Relaxed structures from a DFT study of CO adsorbed on bare Ru(0001)

They can include metastable forms and reference structures, such as a clean host or a free molecule. Learned potentials proposed many of the starting structures, and made any amorphous part.

A slab (CORu64), relaxed in r2SCAN+rVV10 with the first 32 atoms held:
66
Lattice="10.788 0 0 -5.394 9.3427 0 0 0 23" pbc="T T F"
Ru 0 1.557 5
Ru 2.697 1.557 5
Ru 5.394 1.557 5
Ru 8.091 1.557 5
Ru -1.349 3.893 5
Ru 1.349 3.893 5
Ru 4.045 3.893 5
Ru 6.743 3.893 5
Ru -2.697 6.229 5
Ru 0 6.229 5
Ru 2.697 6.229 5
Ru 5.394 6.229 5
Ru -4.045 8.564 5
Ru -1.349 8.564 5
Ru 1.349 8.564 5
Ru 4.045 8.564 5
Ru 1.349 0.779 7.126
Ru 4.045 0.779 7.126
Ru 6.743 0.779 7.126
Ru 9.44 0.779 7.126
Ru 0 3.114 7.126
Ru 2.697 3.114 7.126
Ru 5.394 3.114 7.126
Ru 8.091 3.114 7.126
Ru -1.349 5.45 7.126
Ru 1.349 5.45 7.126
Ru 4.045 5.45 7.126
Ru 6.743 5.45 7.126
Ru -2.697 7.786 7.126
Ru 0 7.786 7.126
Ru 2.697 7.786 7.126
Ru 5.394 7.786 7.126
Ru 2.701 1.555 9.229
Ru 5.407 1.554 9.229
Ru -1.339 3.887 9.249
Ru 4.055 3.881 9.242
Ru 2.708 6.225 9.246
Ru 5.401 6.225 9.246
Ru -4.03 8.563 9.242
Ru -1.34 8.555 9.23
Ru 1.352 8.562 9.243
Ru 4.055 8.557 9.246
Ru 0.008 1.55 9.257
Ru 8.101 1.551 9.256
Ru 1.359 3.89 9.257
Ru 6.751 3.889 9.255
Ru -2.689 6.224 9.256
Ru 0.01 6.224 9.255
Ru 1.336 0.779 11.294
Ru 6.766 0.78 11.293
Ru 9.443 0.771 11.295
Ru 0.006 3.111 11.298
Ru 2.69 3.125 11.294
Ru 5.413 3.127 11.294
Ru 8.096 3.111 11.299
Ru -1.343 5.448 11.3
Ru 4.05 5.444 11.296
Ru 6.742 5.45 11.293
Ru 1.357 5.451 11.295
Ru -2.698 7.763 11.294
Ru 0.011 7.765 11.292
Ru 2.7 7.784 11.295
Ru 5.402 7.786 11.296
Ru 4.05 0.776 11.43
C 4.057 0.77 13.305
O 4.062 0.766 14.456

A slab (CORu64), relaxed in r2SCAN+rVV10 with the first 32 atoms held:
66
Lattice="10.788 0 0 -5.394 9.3427 0 0 0 23" pbc="T T F"
Ru 0 1.557 5
Ru 2.697 1.557 5
Ru 5.394 1.557 5
Ru 8.091 1.557 5
Ru -1.349 3.893 5
Ru 1.349 3.893 5
Ru 4.045 3.893 5
Ru 6.743 3.893 5
Ru -2.697 6.229 5
Ru 0 6.229 5
Ru 2.697 6.229 5
Ru 5.394 6.229 5
Ru -4.045 8.564 5
Ru -1.349 8.564 5
Ru 1.349 8.564 5
Ru 4.045 8.564 5
Ru 1.349 0.779 7.126
Ru 4.045 0.779 7.126
Ru 6.743 0.779 7.126
Ru 9.44 0.779 7.126
Ru 0 3.114 7.126
Ru 2.697 3.114 7.126
Ru 5.394 3.114 7.126
Ru 8.091 3.114 7.126
Ru -1.349 5.45 7.126
Ru 1.349 5.45 7.126
Ru 4.045 5.45 7.126
Ru 6.743 5.45 7.126
Ru -2.697 7.786 7.126
Ru 0 7.786 7.126
Ru 2.697 7.786 7.126
Ru 5.394 7.786 7.126
Ru 2.706 1.548 9.23
Ru 8.1 1.55 9.246
Ru 0.015 1.555 9.242
Ru 5.398 1.555 9.243
Ru 1.353 3.891 9.229
Ru 4.058 3.89 9.229
Ru -2.688 6.224 9.249
Ru 2.706 6.217 9.242
Ru 1.36 8.56 9.246
Ru 4.052 8.56 9.246
Ru -1.34 3.885 9.257
Ru 6.752 3.886 9.256
Ru 0.01 6.226 9.257
Ru 5.402 6.224 9.255
Ru -4.037 8.559 9.255
Ru -1.338 8.56 9.256
Ru 1.347 0.756 11.295
Ru 4.056 0.758 11.293
Ru 6.745 0.777 11.295
Ru 9.447 0.778 11.296
Ru -0.013 3.115 11.294
Ru 5.417 3.116 11.293
Ru 8.095 3.107 11.295
Ru -1.342 5.447 11.297
Ru 6.747 5.446 11.299
Ru 1.341 5.461 11.294
Ru 4.065 5.463 11.295
Ru -2.692 7.784 11.3
Ru 0.009 7.787 11.295
Ru 2.701 7.779 11.296
Ru 5.394 7.786 11.293
Ru 2.701 3.112 11.43
C 2.701 3.111 13.305
O 2.7 3.111 14.456

A slab (CORu64), relaxed in rev-vdW-DF2 with the first 32 atoms held:
66
Lattice="10.8452 0 0 -5.4226 9.3922 0 0 0 23.1219" pbc="T T F"
Ru 0 1.565 5.027
Ru 2.711 1.565 5.027
Ru 5.423 1.565 5.027
Ru 8.134 1.565 5.027
Ru -1.356 3.914 5.027
Ru 1.356 3.914 5.027
Ru 4.066 3.914 5.027
Ru 6.779 3.914 5.027
Ru -2.711 6.262 5.027
Ru 0 6.262 5.027
Ru 2.711 6.262 5.027
Ru 5.423 6.262 5.027
Ru -4.066 8.609 5.027
Ru -1.356 8.609 5.027
Ru 1.356 8.609 5.027
Ru 4.066 8.609 5.027
Ru 1.356 0.783 7.164
Ru 4.066 0.783 7.164
Ru 6.779 0.783 7.164
Ru 9.49 0.783 7.164
Ru 0 3.131 7.164
Ru 2.711 3.131 7.164
Ru 5.423 3.131 7.164
Ru 8.134 3.131 7.164
Ru -1.356 5.479 7.164
Ru 1.356 5.479 7.164
Ru 4.066 5.479 7.164
Ru 6.779 5.479 7.164
Ru -2.711 7.827 7.164
Ru 0 7.827 7.164
Ru 2.711 7.827 7.164
Ru 5.423 7.827 7.164
Ru 0.013 1.565 9.29
Ru 2.718 1.556 9.279
Ru 5.424 1.565 9.29
Ru 8.142 1.559 9.294
Ru -1.349 3.907 9.303
Ru 1.357 3.913 9.278
Ru 4.079 3.912 9.279
Ru 6.785 3.908 9.303
Ru -2.704 6.258 9.297
Ru 0.009 6.259 9.303
Ru 2.719 6.251 9.289
Ru 5.429 6.258 9.302
Ru -4.06 8.606 9.303
Ru -1.347 8.607 9.303
Ru 1.365 8.606 9.294
Ru 4.072 8.607 9.294
Ru 1.352 0.761 11.356
Ru 4.078 0.762 11.355
Ru 6.779 0.782 11.356
Ru 9.496 0.784 11.357
Ru -0.014 3.131 11.355
Ru 5.447 3.132 11.354
Ru 8.137 3.123 11.356
Ru -1.351 5.476 11.358
Ru 1.348 5.491 11.355
Ru 4.084 5.493 11.356
Ru 6.781 5.476 11.36
Ru -2.707 7.826 11.36
Ru 0.008 7.828 11.356
Ru 2.714 7.821 11.357
Ru 5.422 7.827 11.354
Ru 2.716 3.128 11.48
C 2.757 3.104 13.368
O 2.787 3.087 14.526

A slab (CORu64), relaxed in vdW-DF2 with the first 32 atoms held:
66
Lattice="11.1785 0 0 -5.5893 9.6809 0 0 0 23.8326" pbc="T T F"
Ru 0 1.613 5.181
Ru 2.795 1.613 5.181
Ru 5.589 1.613 5.181
Ru 8.384 1.613 5.181
Ru -1.398 4.034 5.181
Ru 1.398 4.034 5.181
Ru 4.191 4.034 5.181
Ru 6.987 4.034 5.181
Ru -2.795 6.455 5.181
Ru 0 6.455 5.181
Ru 2.795 6.455 5.181
Ru 5.589 6.455 5.181
Ru -4.191 8.874 5.181
Ru -1.398 8.874 5.181
Ru 1.398 8.874 5.181
Ru 4.191 8.874 5.181
Ru 1.398 0.807 7.384
Ru 4.191 0.807 7.384
Ru 6.987 0.807 7.384
Ru 9.782 0.807 7.384
Ru 0 3.227 7.384
Ru 2.795 3.227 7.384
Ru 5.589 3.227 7.384
Ru 8.384 3.227 7.384
Ru -1.398 5.647 7.384
Ru 1.398 5.647 7.384
Ru 4.191 5.647 7.384
Ru 6.987 5.647 7.384
Ru -2.795 8.068 7.384
Ru 0 8.068 7.384
Ru 2.795 8.068 7.384
Ru 5.589 8.068 7.384
Ru 0.014 1.614 9.574
Ru 2.801 1.609 9.564
Ru 5.589 1.614 9.576
Ru 8.391 1.608 9.579
Ru -1.391 4.028 9.589
Ru 1.402 4.031 9.564
Ru 4.199 4.031 9.564
Ru 6.993 4.028 9.588
Ru 2.801 6.442 9.574
Ru -2.788 6.45 9.582
Ru 0.008 6.452 9.589
Ru 5.595 6.451 9.588
Ru -4.186 8.871 9.588
Ru -1.389 8.871 9.588
Ru 1.406 8.871 9.579
Ru 4.196 8.872 9.578
Ru 1.393 0.783 11.701
Ru 4.203 0.787 11.699
Ru 6.987 0.807 11.701
Ru 9.788 0.808 11.702
Ru -0.017 3.228 11.699
Ru 5.612 3.228 11.699
Ru 8.386 3.219 11.703
Ru -1.393 5.645 11.704
Ru 6.99 5.645 11.706
Ru 1.388 5.661 11.699
Ru 4.21 5.663 11.7
Ru -2.791 8.066 11.706
Ru 0.008 8.07 11.703
Ru 2.797 8.061 11.702
Ru 5.588 8.069 11.7
Ru 2.797 3.226 11.882
C 2.794 3.226 13.802
O 2.795 3.225 14.962

A slab (CORu64), relaxed in RPBE with the first 32 atoms held:
66
Lattice="10.939 0 0 -5.4695 9.4735 0 0 0 23.322" pbc="T T F"
Ru 0 1.579 5.07
Ru 2.735 1.579 5.07
Ru 5.47 1.579 5.07
Ru 8.204 1.579 5.07
Ru -1.368 3.947 5.07
Ru 1.368 3.947 5.07
Ru 4.102 3.947 5.07
Ru 6.837 3.947 5.07
Ru -2.735 6.316 5.07
Ru 0 6.316 5.07
Ru 2.735 6.316 5.07
Ru 5.469 6.316 5.07
Ru -4.102 8.684 5.07
Ru -1.368 8.684 5.07
Ru 1.368 8.684 5.07
Ru 4.102 8.684 5.07
Ru 1.368 0.79 7.226
Ru 4.102 0.79 7.226
Ru 6.837 0.79 7.226
Ru 9.572 0.79 7.226
Ru 0 3.158 7.226
Ru 2.735 3.158 7.226
Ru 5.469 3.158 7.226
Ru 8.204 3.158 7.226
Ru -1.368 5.526 7.226
Ru 1.368 5.526 7.226
Ru 4.102 5.526 7.226
Ru 6.837 5.526 7.226
Ru -2.735 7.895 7.226
Ru 0 7.895 7.226
Ru 2.735 7.895 7.226
Ru 5.47 7.895 7.226
Ru 0.014 1.579 9.371
Ru 2.742 1.571 9.359
Ru 5.471 1.578 9.372
Ru 8.212 1.573 9.375
Ru -1.361 3.941 9.385
Ru 1.371 3.945 9.359
Ru 4.113 3.945 9.359
Ru 6.845 3.941 9.384
Ru -2.727 6.311 9.378
Ru 0.009 6.313 9.385
Ru 2.742 6.304 9.371
Ru 5.476 6.312 9.384
Ru -4.095 8.68 9.384
Ru -1.358 8.681 9.384
Ru 1.377 8.681 9.374
Ru 4.108 8.681 9.374
Ru 4.113 0.77 11.448
Ru 6.838 0.789 11.449
Ru -0.015 3.159 11.449
Ru 5.493 3.159 11.448
Ru 1.359 5.539 11.449
Ru 4.12 5.541 11.45
Ru 5.469 7.895 11.448
Ru 1.364 0.767 11.45
Ru 9.578 0.79 11.45
Ru 8.207 3.151 11.45
Ru -1.363 5.524 11.452
Ru 6.841 5.524 11.454
Ru -2.731 7.893 11.454
Ru 0.008 7.896 11.45
Ru 2.738 7.889 11.45
Ru 2.738 3.156 11.608
C 2.749 3.163 13.496
O 2.758 3.168 14.661
